Relaxed point defects in CaMg3Se4 (P4/mmm)

Each is one defect in a periodic cell, named by the atoms that it adds and removes. Nearby atoms may have rearranged, and its site needn't be the most stable one. Unless it was free, the lattice is the bulk crystal's, which may come from another functional.

One Se vacancy (Ca16Mg48Se63, charge +2), relaxed in r2SCAN+rVV10:
127
Lattice="7.9298 7.9298 -11.0903 7.9298 -7.9298 -11.0903 -7.9298 7.9298 -11.0903" pbc="T T T"
Ca 7.925 7.925 -33.26
Mg 5.914 5.914 -30.446
Mg 9.912 5.934 -30.429
Mg 5.932 9.913 -30.429
Se 5.887 5.885 -27.726
Mg 7.705 7.706 -27.726
Se 3.956 3.956 -25.064
Se 7.924 3.975 -25.076
Se 3.975 7.924 -25.076
Mg 5.914 5.913 -25.006
Mg 9.912 5.934 -25.023
Mg 5.932 9.913 -25.022
Se 1.982 1.983 -22.257
Ca 3.97 -0.004 -22.169
Ca 7.933 0.004 -22.18
Ca 11.891 0.003 -22.18
Se 5.944 1.983 -22.168
Se 9.912 1.983 -22.18
Ca -0.005 3.97 -22.169
Ca 3.97 3.97 -22.17
Ca 7.933 3.962 -22.18
Ca 11.891 3.962 -22.18
Se 1.983 5.944 -22.169
Se 5.947 5.948 -22.181
Ca 0.003 7.933 -22.181
Ca 3.962 7.933 -22.181
Ca 7.925 7.926 -22.192
Se 1.982 9.913 -22.181
Ca 0.003 11.892 -22.181
Ca 3.962 11.892 -22.181
Mg 1.982 1.983 -19.633
Mg 5.981 -2.016 -19.355
Mg -2.016 5.982 -19.355
Mg 5.981 5.982 -19.355
Mg 9.912 -1.994 -19.34
Se 7.92 -0.006 -19.285
Se 11.905 -0.006 -19.285
Mg 5.963 1.983 -19.339
Mg 9.912 1.983 -19.35
Se 7.92 3.972 -19.285
Mg 1.983 5.962 -19.339
Se -0.006 7.92 -19.285
Se 3.971 7.921 -19.285
Mg -1.994 9.912 -19.339
Mg 1.983 9.913 -19.349
Se -0.005 11.905 -19.285
Se 0.06 0.061 -19.238
Se 3.905 0.061 -19.238
Se 0.06 3.905 -19.238
Se 3.905 3.905 -19.238
Se 6.008 -2.045 -16.635
Se 9.912 -1.992 -16.635
Se 1.983 -1.913 -16.635
Mg 4.19 -0.225 -16.635
Mg 7.967 -0.01 -16.636
Mg 11.858 -0.01 -16.635
Se -1.917 1.983 -16.635
Se 5.881 1.982 -16.636
Se 9.912 1.983 -16.636
Mg 7.967 3.975 -16.635
Mg 11.858 3.976 -16.635
Mg -0.225 4.19 -16.636
Mg 4.19 4.189 -16.635
Se 1.982 5.878 -16.636
Se -2.043 6.011 -16.636
Se 6.008 6.01 -16.635
Mg -0.011 7.968 -16.635
Mg 3.976 7.967 -16.635
Se -1.994 9.913 -16.635
Se 1.983 9.913 -16.635
Mg -0.011 11.857 -16.635
Mg 3.976 11.857 -16.635
Se 3.971 -3.955 -13.986
Se 7.938 -3.974 -13.973
Se 7.92 -0.006 -13.986
Se 0.06 0.061 -14.033
Se 3.905 0.061 -14.033
Se 0.06 3.905 -14.033
Se 3.905 3.905 -14.033
Se -3.955 3.972 -13.986
Se 7.92 3.971 -13.986
Se -3.973 7.939 -13.973
Se -0.006 7.92 -13.986
Se 3.97 7.921 -13.986
Mg 5.981 -2.016 -13.916
Mg 9.912 -1.994 -13.931
Mg 5.963 1.983 -13.932
Mg 9.912 1.983 -13.921
Mg -2.016 5.982 -13.916
Mg 1.982 5.962 -13.932
Mg 5.981 5.982 -13.915
Mg -1.994 9.912 -13.932
Mg 1.982 9.913 -13.922
Mg 1.982 1.983 -13.638
Se 5.951 -5.947 -11.077
Se 1.982 -1.979 -11.102
Se 5.947 -1.982 -11.09
Ca 3.97 -0.005 -11.102
Se -1.979 1.983 -11.103
Se 5.944 1.983 -11.103
Ca -0.005 3.97 -11.102
Ca 3.97 3.97 -11.101
Se -1.982 5.948 -11.09
Se 1.982 5.944 -11.102
Se 5.947 5.948 -11.09
Se -5.947 5.951 -11.079
Se 1.983 1.983 -11.014
Se 3.975 -3.958 -8.194
Mg 1.982 -1.97 -8.249
Se 0.008 0.009 -8.207
Se 3.956 0.009 -8.208
Mg -1.97 1.983 -8.249
Mg 1.982 1.983 -8.23
Se -3.959 3.975 -8.194
Se 0.008 3.957 -8.208
Se 3.956 3.956 -8.207
Se 1.982 -1.972 -5.545
Mg 0.032 0.032 -5.545
Mg 3.934 0.031 -5.545
Se -1.971 1.983 -5.545
Se 1.983 1.983 -5.545
Mg 0.032 3.934 -5.545
Mg 3.934 3.934 -5.545
Se 0.008 0.009 -2.883
Mg 1.982 1.982 -2.861
Mg 1.982 -1.97 -2.841
Mg -1.971 1.983 -2.841

One Mg vacancy (Ca16Mg47Se64, charge -2), relaxed in r2SCAN+rVV10:
127
Lattice="7.9298 7.9298 -11.0903 7.9298 -7.9298 -11.0903 -7.9298 7.9298 -11.0903" pbc="T T T"
Mg 5.962 5.962 -30.41
Se 7.825 7.824 -30.385
Mg 3.978 3.977 -27.717
Mg 7.928 3.973 -27.73
Se 5.935 5.935 -27.705
Se 9.912 5.937 -27.726
Mg 3.974 7.927 -27.729
Se 5.936 9.911 -27.725
Se 3.986 3.986 -25.072
Se 7.94 3.959 -25.071
Se 11.884 3.959 -25.071
Se 3.96 7.939 -25.07
Se 7.916 7.915 -25.081
Se 3.96 11.884 -25.07
Mg 5.943 5.943 -25.022
Se 1.983 1.982 -22.42
Ca 7.925 -0.001 -22.177
Ca 11.899 0 -22.177
Se 5.952 1.982 -22.192
Se 9.912 1.982 -22.192
Se 13.872 1.982 -22.192
Ca 7.925 3.964 -22.177
Se 5.945 5.944 -22.212
Se 1.982 5.951 -22.19
Ca -0.001 7.924 -22.176
Ca 3.965 7.924 -22.176
Ca 7.926 7.925 -22.186
Se 1.982 9.911 -22.191
Ca 0 11.899 -22.176
Se 1.982 13.872 -22.19
Ca 0.026 0.026 -22.146
Ca 3.939 0.025 -22.147
Ca 0.026 3.938 -22.147
Ca 3.939 3.938 -22.146
Mg 5.933 -1.968 -19.32
Mg 9.913 -1.958 -19.327
Mg 1.983 -1.867 -19.336
Se 4.071 -0.106 -19.295
Se 7.95 0.008 -19.293
Se 11.874 0.008 -19.293
Mg -1.869 1.983 -19.335
Mg 5.834 1.982 -19.336
Mg 9.912 1.982 -19.326
Se 7.95 3.956 -19.292
Se 11.874 3.956 -19.292
Se -0.106 4.071 -19.295
Se 4.07 4.07 -19.294
Mg 1.982 5.832 -19.336
Mg -1.968 5.932 -19.32
Mg 5.933 5.931 -19.319
Mg 9.912 5.922 -19.327
Se 0.007 7.949 -19.292
Se 3.958 7.948 -19.292
Mg -1.956 9.912 -19.327
Mg 1.983 9.912 -19.326
Mg 5.921 9.912 -19.327
Se 0.007 11.875 -19.292
Se 3.958 11.875 -19.292
Mg 0.051 0.052 -16.679
Mg 3.913 0.052 -16.68
Mg 0.053 3.91 -16.68
Mg 3.912 3.909 -16.68
Mg 3.967 -3.956 -16.639
Mg 7.916 -3.952 -16.627
Se 5.96 -1.995 -16.614
Se 9.912 -1.984 -16.628
Mg 7.921 -0.003 -16.639
Se 1.982 1.981 -16.571
Se 5.959 1.982 -16.634
Se 9.912 1.982 -16.628
Mg -3.956 3.966 -16.639
Mg 7.92 3.966 -16.639
Se -1.995 5.959 -16.614
Se 1.983 5.956 -16.636
Se 5.96 5.959 -16.614
Mg -3.952 7.915 -16.627
Mg -0.002 7.919 -16.639
Mg 3.967 7.919 -16.639
Mg 7.916 7.915 -16.627
Se -1.983 9.911 -16.629
Se 1.983 9.911 -16.628
Se 7.909 -3.944 -13.982
Se 3.978 -0.014 -13.991
Se 7.935 0.009 -13.98
Mg 1.982 1.981 -13.973
Se -0.013 3.977 -13.991
Se 3.978 3.977 -13.991
Se 7.934 3.954 -13.98
Se -3.944 7.908 -13.982
Se 0.01 7.934 -13.981
Se 3.955 7.933 -13.98
Se 7.909 7.908 -13.981
Mg 1.982 -1.976 -13.946
Mg 5.951 -1.987 -13.932
Mg 9.912 -1.998 -13.923
Mg -1.976 1.982 -13.945
Mg 5.941 1.982 -13.945
Mg 9.912 1.982 -13.936
Mg 1.982 5.94 -13.946
Mg -1.986 5.95 -13.932
Mg 5.951 5.95 -13.932
Mg -1.997 9.912 -13.924
Mg 1.982 9.911 -13.936
Ca 3.969 -3.966 -11.087
Se 1.982 -1.983 -11.095
Se 5.949 -1.986 -11.122
Ca 3.969 -0.005 -11.096
Se -1.983 1.982 -11.094
Se 1.983 1.982 -11.09
Se 5.947 1.982 -11.094
Ca -3.965 3.969 -11.086
Ca -0.004 3.968 -11.095
Ca 3.969 3.969 -11.096
Se -1.985 5.949 -11.123
Se 1.982 5.947 -11.095
Se 5.95 5.95 -11.122
Se 0.002 0.001 -8.201
Se 3.963 0.001 -8.201
Mg 1.983 1.982 -8.239
Se 0.002 3.963 -8.201
Se 3.963 3.963 -8.2
Se 1.982 -1.983 -5.538
Se -1.982 1.982 -5.538
Se 1.982 1.982 -5.543
Mg 1.982 -1.969 -2.832
Mg -1.968 1.982 -2.833
Mg 1.982 1.982 -2.841

One Ca vacancy (Ca15Mg48Se64, charge -2), relaxed in r2SCAN+rVV10:
127
Lattice="7.9298 7.9298 -11.0903 7.9298 -7.9298 -11.0903 -7.9298 7.9298 -11.0903" pbc="T T T"
Mg 6.016 6.016 -30.537
Mg 7.93 3.979 -27.732
Se 5.935 5.936 -27.746
Mg 3.979 7.93 -27.732
Se 3.967 3.967 -25.072
Se 7.93 3.961 -25.073
Se 3.962 7.93 -25.073
Mg 5.937 5.937 -25.042
Se 1.937 1.936 -22.18
Se 13.923 1.935 -22.18
Se 5.946 1.974 -22.18
Se 9.914 1.973 -22.18
Ca 3.924 3.923 -22.18
Ca 7.93 3.959 -22.181
Se 1.974 5.945 -22.18
Se 5.937 5.937 -22.18
Ca 3.959 7.93 -22.181
Se 1.973 9.915 -22.181
Mg 1.914 -1.914 -19.447
Mg -1.914 1.914 -19.447
Mg 1.914 1.913 -19.446
Mg 5.931 -1.982 -19.341
Mg 9.928 -1.982 -19.341
Se 0 0 -19.277
Se 3.982 0 -19.288
Se 7.93 0 -19.291
Se 11.877 0 -19.288
Mg 5.932 1.981 -19.341
Mg 9.928 1.981 -19.341
Se 0 3.982 -19.288
Se 3.967 3.967 -19.289
Se 7.93 3.961 -19.288
Mg -1.981 5.931 -19.342
Mg 1.981 5.931 -19.342
Mg 5.937 5.937 -19.319
Se 0 7.93 -19.292
Se 3.961 7.93 -19.288
Mg -1.981 9.928 -19.342
Mg 1.981 9.929 -19.342
Se 0 11.878 -19.288
Se 1.994 -1.994 -16.655
Mg -0.001 0 -16.677
Se -1.994 1.994 -16.655
Se 1.994 1.994 -16.655
Se 5.952 -1.978 -16.635
Se 9.908 -1.978 -16.635
Mg 3.951 -0.001 -16.642
Mg 7.93 0 -16.635
Se 5.952 1.978 -16.635
Se 9.908 1.978 -16.635
Mg 0 3.951 -16.642
Mg 3.964 3.964 -16.635
Mg 7.93 3.978 -16.628
Se 5.935 5.935 -16.616
Se -1.978 5.951 -16.636
Se 1.978 5.952 -16.636
Mg 0 7.93 -16.636
Mg 3.978 7.93 -16.629
Se -1.978 9.908 -16.636
Se 1.978 9.908 -16.636
Se 3.962 -3.964 -13.982
Se 7.93 -3.949 -13.982
Mg 1.992 -1.993 -13.952
Se 0 -0.001 -13.997
Se 3.968 -0.001 -13.983
Se 7.93 -0.001 -13.979
Mg -1.993 1.992 -13.952
Mg 1.992 1.992 -13.952
Se 7.93 3.947 -13.982
Se -3.963 3.963 -13.982
Se 0 3.968 -13.983
Se 3.962 3.963 -13.982
Se -3.948 7.93 -13.982
Se 0 7.929 -13.979
Se 3.947 7.929 -13.982
Mg 5.948 -1.999 -13.928
Mg 9.911 -1.999 -13.929
Mg 5.948 1.998 -13.928
Mg 9.911 1.998 -13.928
Mg -1.999 5.948 -13.93
Mg 1.998 5.948 -13.93
Mg -1.999 9.911 -13.929
Mg 1.998 9.911 -13.93
Mg 6.015 6.015 -13.824
Ca 4.006 -4.007 -11.09
Ca 7.93 -4.027 -11.09
Se 1.993 -1.993 -11.09
Se 5.956 -1.985 -11.09
Ca 0 0 -11.09
Ca 3.971 0 -11.09
Ca 7.93 0 -11.09
Se -1.993 1.993 -11.09
Se 1.993 1.992 -11.09
Se 5.956 1.985 -11.09
Ca -4.006 4.006 -11.09
Ca 0 3.97 -11.09
Ca 4.005 4.006 -11.09
Ca 7.93 4.026 -11.09
Se -5.993 5.994 -11.09
Se -1.984 5.956 -11.09
Se 1.984 5.956 -11.09
Se 5.993 5.994 -11.09
Ca -4.024 7.93 -11.09
Ca 0 7.93 -11.09
Ca 4.024 7.93 -11.09
Se 3.962 -3.963 -8.198
Mg 1.993 -1.993 -8.228
Se 0 0 -8.184
Se 3.968 0 -8.197
Mg -1.993 1.993 -8.228
Mg 1.993 1.992 -8.228
Se -3.963 3.963 -8.198
Se 0 3.968 -8.197
Se 3.962 3.963 -8.198
Mg 3.965 -3.965 -5.545
Se 1.994 -1.994 -5.525
Mg 0 0 -5.503
Mg 3.951 0 -5.538
Se -1.994 1.994 -5.525
Se 1.994 1.993 -5.525
Mg -3.965 3.965 -5.545
Mg 0 3.951 -5.538
Mg 3.965 3.964 -5.545
Se 0 -0.001 -2.903
Mg 1.914 -1.914 -2.733
Mg -1.914 1.913 -2.734
Mg 1.913 1.912 -2.733
